Relaxed structures from a DFT study of InMe3 adsorbed on bare Si0.5Ge0.5(100), with buckled dimers (p(2×2))

They can include metastable forms and reference structures, such as a clean host or a free molecule. Learned potentials proposed many of the starting structures, and made any amorphous part.

A slab (C3Ge28H25InSi28), relaxed in r2SCAN+rVV10 with the first 32 atoms held:
85
Lattice="11.0667 0 0 0 11.0667 0 0 0 31" pbc="T T F"
H 3.598 0.842 5.015
H 9.121 0.841 5.006
H 4.704 1.916 5.021
H 10.257 1.954 5.036
H 0.807 3.582 5.037
H 6.372 3.599 5.017
H 1.93 4.685 5.029
H 7.483 4.721 5.046
H 9.133 6.326 5.044
H 3.584 6.371 5
H 4.724 7.489 5.036
H 10.237 7.505 5.044
H 0.831 9.102 5.049
H 6.342 9.119 5.042
H 1.928 10.234 5.017
H 7.467 10.225 5.018
Ge 2.767 0 5.959
Ge 8.3 0 5.959
Si 0 2.767 5.959
Ge 5.533 2.767 5.959
Ge 2.767 5.533 5.959
Si 8.3 5.533 5.959
Si 0 8.3 5.959
Si 5.533 8.3 5.959
Si 1.383 1.383 7.343
Ge 6.917 1.383 7.343
Si 4.15 4.15 7.343
Ge 9.683 4.15 7.343
Si 1.383 6.917 7.343
Si 6.917 6.917 7.343
Ge 4.15 9.683 7.343
Ge 9.683 9.683 7.343
Si 2.71 2.823 8.67
Si 0.043 5.528 8.707
Ge 5.55 5.512 8.729
Ge 2.775 8.252 8.739
Si 8.248 8.322 8.69
Si 5.541 11.052 8.711
Ge 11.063 0.043 8.759
Ge 8.347 2.722 8.788
Ge 4.114 1.407 9.969
Ge 9.629 6.9 9.992
Si 1.412 9.689 10.024
Si 1.35 4.142 10.136
Si 6.955 4.131 10.072
Si 9.727 1.388 10.244
Ge 4.185 6.9 10.23
Ge 6.897 9.688 10.173
Si 2.758 11.063 11.322
Ge 5.511 2.774 11.397
Si 8.26 5.546 11.386
Ge 11.06 8.339 11.368
Si 0.022 2.787 11.586
Ge 2.763 5.447 11.618
Si 5.576 8.283 11.636
Ge 8.319 0.018 11.659
Si 1.516 1.376 12.821
Si 4.106 9.767 12.773
Ge 9.562 4.168 12.924
Si 7.004 6.835 12.882
Ge 1.374 6.985 12.941
Ge 4.192 4.016 13.003
Si 9.621 9.52 12.968
Ge 6.974 1.572 13.051
Si 4.854 0.738 13.629
Si 0.566 10.469 13.599
Si 10.311 6.276 13.673
Si 6.028 5.083 14.134
Ge 2.332 8.892 14.174
Ge 3.146 2.245 14.485
Ge 8.639 7.847 14.459
Ge 7.839 3.35 14.609
H 4.501 6.501 15.391
C 5.32 5.849 15.732
H 5.789 9.371 16.067
H 6.061 6.448 16.266
H 4.899 5.101 16.407
In 3.314 8.401 16.594
C 5.099 9.574 16.889
H 4.84 10.634 16.872
H 1.996 6.117 17.204
C 2.191 7.011 17.796
H 5.589 9.337 17.832
H 1.235 7.458 18.071
H 2.736 6.738 18.698

A slab (C3Ge28H25InSi28), relaxed in r2SCAN+rVV10 with the first 32 atoms held:
85
Lattice="11.0667 0 0 0 11.0667 0 0 0 31" pbc="T T F"
H 3.598 0.842 5.015
H 9.121 0.841 5.006
H 4.704 1.916 5.021
H 10.257 1.954 5.036
H 0.807 3.582 5.037
H 6.372 3.599 5.017
H 1.93 4.685 5.029
H 7.483 4.721 5.046
H 9.133 6.326 5.044
H 3.584 6.371 5
H 4.724 7.489 5.036
H 10.237 7.505 5.044
H 0.831 9.102 5.049
H 6.342 9.119 5.042
H 1.928 10.234 5.017
H 7.467 10.225 5.018
Ge 2.767 0 5.959
Ge 8.3 0 5.959
Si 0 2.767 5.959
Ge 5.533 2.767 5.959
Ge 2.767 5.533 5.959
Si 8.3 5.533 5.959
Si 0 8.3 5.959
Si 5.533 8.3 5.959
Si 1.383 1.383 7.343
Ge 6.917 1.383 7.343
Si 4.15 4.15 7.343
Ge 9.683 4.15 7.343
Si 1.383 6.917 7.343
Si 6.917 6.917 7.343
Ge 4.15 9.683 7.343
Ge 9.683 9.683 7.343
Si 2.718 2.8 8.678
Si 0.045 5.519 8.705
Ge 5.557 5.521 8.73
Ge 2.773 8.258 8.741
Si 8.232 8.312 8.681
Si 5.54 11.047 8.717
Ge 11.065 0.066 8.753
Ge 8.34 2.735 8.792
Ge 4.117 1.385 10.004
Ge 9.625 6.901 9.966
Si 1.421 9.724 10.011
Si 1.357 4.119 10.13
Si 6.977 4.168 10.088
Si 9.723 1.403 10.246
Ge 4.189 6.903 10.23
Ge 6.876 9.666 10.176
Ge 11.011 8.401 11.268
Ge 5.513 2.808 11.374
Si 8.309 5.558 11.418
Si 2.777 11.023 11.396
Si 0.039 2.769 11.61
Ge 2.749 5.452 11.587
Ge 8.335 11.045 11.62
Si 5.567 8.268 11.677
Ge 1.253 7.011 12.714
Si 1.505 1.335 12.865
Ge 9.669 4.25 12.946
Si 7.055 6.862 12.907
Si 9.612 9.49 12.948
Si 4.052 9.661 12.918
Ge 6.871 1.449 12.952
Ge 4.171 4.023 13.004
Si 0.577 10.382 13.577
Si 4.763 0.675 13.696
Si 6.013 5.114 14.118
Si 10.514 6.228 14.088
Ge 7.745 3.369 14.207
Ge 2.215 8.724 14.255
Ge 3.123 2.266 14.5
Ge 8.659 7.88 14.515
C 5.582 5.628 15.883
H 4.85 6.439 15.861
In 1.212 6.655 15.945
H 8.939 2.07 16.056
C 8.205 2.875 16.058
H 5.154 4.795 16.445
H 6.466 5.992 16.411
H 7.31 2.546 16.587
H 8.626 3.743 16.567
H 2.747 5.093 17.564
C 2.387 6.114 17.683
H 3.226 6.796 17.802
H 1.739 6.166 18.558

A slab (C3Ge28H25InSi28), relaxed in r2SCAN+rVV10 with the first 32 atoms held:
85
Lattice="11.0667 0 0 0 11.0667 0 0 0 31" pbc="T T F"
H 3.598 0.842 5.015
H 9.121 0.841 5.006
H 4.704 1.916 5.021
H 10.257 1.954 5.036
H 0.807 3.582 5.037
H 6.372 3.599 5.017
H 1.93 4.685 5.029
H 7.483 4.721 5.046
H 9.133 6.326 5.044
H 3.584 6.371 5
H 4.724 7.489 5.036
H 10.237 7.505 5.044
H 0.831 9.102 5.049
H 6.342 9.119 5.042
H 1.928 10.234 5.017
H 7.467 10.225 5.018
Ge 2.767 0 5.959
Ge 8.3 0 5.959
Si 0 2.767 5.959
Ge 5.533 2.767 5.959
Ge 2.767 5.533 5.959
Si 8.3 5.533 5.959
Si 0 8.3 5.959
Si 5.533 8.3 5.959
Si 1.383 1.383 7.343
Ge 6.917 1.383 7.343
Si 4.15 4.15 7.343
Ge 9.683 4.15 7.343
Si 1.383 6.917 7.343
Si 6.917 6.917 7.343
Ge 4.15 9.683 7.343
Ge 9.683 9.683 7.343
Si 5.533 0 8.723
Si 2.712 2.822 8.671
Si 0.052 5.514 8.697
Ge 5.544 5.527 8.717
Ge 2.765 8.258 8.744
Si 8.239 8.327 8.685
Ge 0.008 0.026 8.768
Ge 8.35 2.72 8.786
Ge 4.096 1.418 9.997
Si 6.944 4.144 10.045
Ge 9.652 6.91 9.952
Si 1.356 4.135 10.14
Si 1.432 9.695 10.067
Si 9.735 1.379 10.236
Ge 4.176 6.898 10.225
Ge 6.887 9.685 10.178
Si 8.291 5.541 11.324
Ge 5.569 2.778 11.396
Ge 11.047 8.307 11.368
Si 2.787 11.053 11.386
Ge 8.312 0.028 11.648
Si 0.061 2.74 11.584
Ge 2.756 5.455 11.626
Si 5.503 8.329 11.638
Si 6.967 6.847 12.785
Si 1.53 1.35 12.889
Ge 9.577 4.137 12.854
Si 9.703 9.598 12.92
Si 4.068 9.783 12.873
Ge 6.857 1.494 12.989
Ge 1.464 7.064 12.986
Ge 4.073 3.935 13.06
Si 6.188 4.797 13.63
Si 0.719 10.374 13.616
Si 10.477 6.162 13.665
Si 5.021 0.458 14.132
Ge 8.731 7.777 14.177
Ge 7.865 3.254 14.5
Ge 2.412 8.841 14.459
Ge 3.178 2.148 14.58
H 6.569 10.123 15.373
C 5.741 10.76 15.725
H 5.282 7.238 16.076
H 5.011 10.146 16.257
H 6.154 0.442 16.403
In 7.738 8.261 16.595
H 6.26 5.995 16.875
C 5.979 7.05 16.895
H 9.092 10.525 17.215
H 5.488 7.275 17.841
C 8.845 9.648 17.814
H 9.773 9.181 18.142
H 8.267 9.954 18.684

A slab (C3Ge28H25InSi28), relaxed in r2SCAN+rVV10 with the first 32 atoms held:
85
Lattice="11.0667 0 0 0 11.0667 0 0 0 31" pbc="T T F"
H 3.598 0.842 5.015
H 9.121 0.841 5.006
H 4.704 1.916 5.021
H 10.257 1.954 5.036
H 0.807 3.582 5.037
H 6.372 3.599 5.017
H 1.93 4.685 5.029
H 7.483 4.721 5.046
H 9.133 6.326 5.044
H 3.584 6.371 5
H 4.724 7.489 5.036
H 10.237 7.505 5.044
H 0.831 9.102 5.049
H 6.342 9.119 5.042
H 1.928 10.234 5.017
H 7.467 10.225 5.018
Ge 2.767 0 5.959
Ge 8.3 0 5.959
Si 0 2.767 5.959
Ge 5.533 2.767 5.959
Ge 2.767 5.533 5.959
Si 8.3 5.533 5.959
Si 0 8.3 5.959
Si 5.533 8.3 5.959
Si 1.383 1.383 7.343
Ge 6.917 1.383 7.343
Si 4.15 4.15 7.343
Ge 9.683 4.15 7.343
Si 1.383 6.917 7.343
Si 6.917 6.917 7.343
Ge 4.15 9.683 7.343
Ge 9.683 9.683 7.343
Si 2.716 2.825 8.676
Si 0.043 5.516 8.696
Ge 5.534 5.529 8.717
Ge 2.768 8.26 8.741
Si 8.243 8.321 8.686
Si 5.54 11.065 8.722
Ge 0.014 0.026 8.769
Ge 8.352 2.715 8.785
Ge 4.083 1.39 9.999
Si 6.951 4.153 10.031
Ge 9.664 6.921 9.965
Si 1.357 4.145 10.135
Si 1.42 9.673 10.066
Si 9.733 1.378 10.24
Ge 4.177 6.908 10.232
Ge 6.886 9.682 10.174
Si 8.27 5.555 11.319
Ge 5.552 2.79 11.379
Ge 11.031 8.322 11.384
Si 2.751 11.059 11.391
Si 0.075 2.739 11.572
Ge 2.702 5.522 11.628
Ge 8.375 11.01 11.644
Si 5.519 8.325 11.651
Ge 9.658 4.233 12.789
Si 7.048 6.926 12.838
Si 1.463 1.276 12.863
Si 4.007 9.706 12.904
Ge 6.914 1.43 12.958
Ge 4.049 3.99 13.017
Ge 1.441 7.123 13.031
Si 9.747 9.533 12.962
Si 6.106 4.951 13.645
Si 10.384 6.334 13.646
Si 4.777 0.678 13.654
Si 0.462 10.591 14.092
Ge 7.838 3.338 14.217
Ge 3.093 2.216 14.494
Ge 8.683 7.864 14.453
Ge 2.327 8.909 14.558
H 9.978 0.902 15.371
C 10.823 0.277 15.699
H 0.305 3.799 15.946
H 0.49 0.897 16.218
H 10.435 10.585 16.381
In 8.91 2.872 16.605
C 10.726 4.019 16.799
H 10.486 5.084 16.787
H 7.528 0.658 17.342
H 0.19 3.78 17.719
C 7.834 1.538 17.909
H 6.94 2.037 18.281
H 8.454 1.232 18.75

A slab (C3Ge28H25InSi28), relaxed in r2SCAN+rVV10 with the first 32 atoms held:
85
Lattice="11.0667 0 0 0 11.0667 0 0 0 31" pbc="T T F"
H 3.598 0.842 5.015
H 9.121 0.841 5.006
H 4.704 1.916 5.021
H 10.257 1.954 5.036
H 0.807 3.582 5.037
H 6.372 3.599 5.017
H 1.93 4.685 5.029
H 7.483 4.721 5.046
H 9.133 6.326 5.044
H 3.584 6.371 5
H 4.724 7.489 5.036
H 10.237 7.505 5.044
H 0.831 9.102 5.049
H 6.342 9.119 5.042
H 1.928 10.234 5.017
H 7.467 10.225 5.018
Ge 2.767 0 5.959
Ge 8.3 0 5.959
Si 0 2.767 5.959
Ge 5.533 2.767 5.959
Ge 2.767 5.533 5.959
Si 8.3 5.533 5.959
Si 0 8.3 5.959
Si 5.533 8.3 5.959
Si 1.383 1.383 7.343
Ge 6.917 1.383 7.343
Si 4.15 4.15 7.343
Ge 9.683 4.15 7.343
Si 1.383 6.917 7.343
Si 6.917 6.917 7.343
Ge 4.15 9.683 7.343
Ge 9.683 9.683 7.343
Si 2.711 2.826 8.672
Si 0.037 5.531 8.706
Ge 5.546 5.512 8.729
Ge 2.774 8.257 8.739
Si 8.244 8.323 8.691
Si 5.546 11.048 8.712
Ge 0.005 0.037 8.76
Ge 8.345 2.722 8.784
Ge 4.104 1.39 9.964
Ge 9.623 6.9 9.991
Si 1.405 9.674 10.04
Si 6.955 4.13 10.07
Si 1.355 4.153 10.134
Si 9.728 1.386 10.23
Ge 4.189 6.911 10.227
Ge 6.892 9.682 10.185
Si 2.767 11.048 11.334
Ge 5.511 2.754 11.384
Si 8.246 5.551 11.383
Ge 11.049 8.323 11.385
Si 0.007 2.804 11.565
Ge 2.73 5.505 11.616
Ge 8.345 0.002 11.651
Si 5.563 8.287 11.659
Si 1.431 1.321 12.775
Si 4.052 9.719 12.83
Ge 4.237 4.105 12.939
Ge 9.585 4.213 12.897
Si 7.01 6.845 12.9
Ge 7.036 1.589 13.031
Ge 1.429 7.082 13.001
Si 9.642 9.526 12.986
Si 4.976 0.63 13.606
Si 0.644 10.351 13.621
Si 10.366 6.315 13.667
Ge 3.22 2.19 14.156
Si 6.071 5.072 14.161
Ge 8.656 7.847 14.469
Ge 2.397 8.872 14.485
Ge 7.892 3.359 14.585
H 4.566 6.305 15.748
H 0.326 4.241 15.909
H 1.529 5.548 15.925
C 5.448 5.667 15.852
H 6.223 6.242 16.365
In 2.782 3.223 16.523
C 1.169 4.665 16.459
H 5.204 4.817 16.498
H 0.848 4.959 17.457
H 5.08 2.46 17.78
C 4.082 2.682 18.159
H 3.688 1.785 18.64
H 4.137 3.483 18.894

A slab (C3Ge28H25InSi28), relaxed in r2SCAN+rVV10 with the first 32 atoms held:
85
Lattice="11.0667 0 0 0 11.0667 0 0 0 31" pbc="T T F"
H 3.598 0.842 5.015
H 9.121 0.841 5.006
H 4.704 1.916 5.021
H 10.257 1.954 5.036
H 0.807 3.582 5.037
H 6.372 3.599 5.017
H 1.93 4.685 5.029
H 7.483 4.721 5.046
H 9.133 6.326 5.044
H 3.584 6.371 5
H 4.724 7.489 5.036
H 10.237 7.505 5.044
H 0.831 9.102 5.049
H 6.342 9.119 5.042
H 1.928 10.234 5.017
H 7.467 10.225 5.018
Ge 2.767 0 5.959
Ge 8.3 0 5.959
Si 0 2.767 5.959
Ge 5.533 2.767 5.959
Ge 2.767 5.533 5.959
Si 8.3 5.533 5.959
Si 0 8.3 5.959
Si 5.533 8.3 5.959
Si 1.383 1.383 7.343
Ge 6.917 1.383 7.343
Si 4.15 4.15 7.343
Ge 9.683 4.15 7.343
Si 1.383 6.917 7.343
Si 6.917 6.917 7.343
Ge 4.15 9.683 7.343
Ge 9.683 9.683 7.343
Si 5.538 0 8.716
Si 2.716 2.82 8.679
Si 0.062 5.517 8.699
Ge 5.535 5.527 8.722
Ge 2.753 8.266 8.748
Si 8.248 8.312 8.681
Ge 0.007 0.036 8.763
Ge 8.346 2.714 8.783
Ge 4.106 1.406 10.001
Si 6.946 4.137 10.037
Ge 9.675 6.92 9.956
Si 1.399 9.694 10.07
Si 9.733 1.382 10.24
Si 1.372 4.143 10.154
Ge 4.153 6.898 10.229
Ge 6.891 9.682 10.156
Si 8.336 5.5 11.285
Ge 5.498 2.832 11.395
Ge 11.042 8.327 11.394
Si 2.774 11.053 11.382
Si 0.051 2.752 11.584
Si 5.533 8.31 11.607
Ge 8.333 11.05 11.64
Ge 2.719 5.503 11.671
Si 7.027 6.811 12.679
Ge 9.662 4.244 12.841
Si 1.52 1.357 12.869
Si 4.028 9.68 12.885
Ge 6.866 1.469 12.953
Ge 1.306 7.051 12.969
Si 9.679 9.57 13.005
Ge 4.158 4.046 13.058
Si 0.706 10.376 13.64
Si 4.762 0.673 13.668
Si 6.072 5.157 14.095
Si 10.551 6.042 14.144
Ge 7.781 3.393 14.175
Ge 8.726 7.687 14.214
Ge 3.135 2.257 14.527
Ge 2.347 8.789 14.457
H 0.723 4.718 15.84
In 6.576 7.136 15.759
C 11.057 5.528 15.886
H 9.055 2.125 15.991
C 8.229 2.837 16.012
H 0.448 6.374 16.402
H 7.355 2.365 16.461
H 10.203 5.188 16.474
H 5.785 9.615 16.527
H 8.514 3.702 16.61
H 4.467 8.471 16.905
C 5.543 8.633 16.935
H 5.9 8.577 17.964
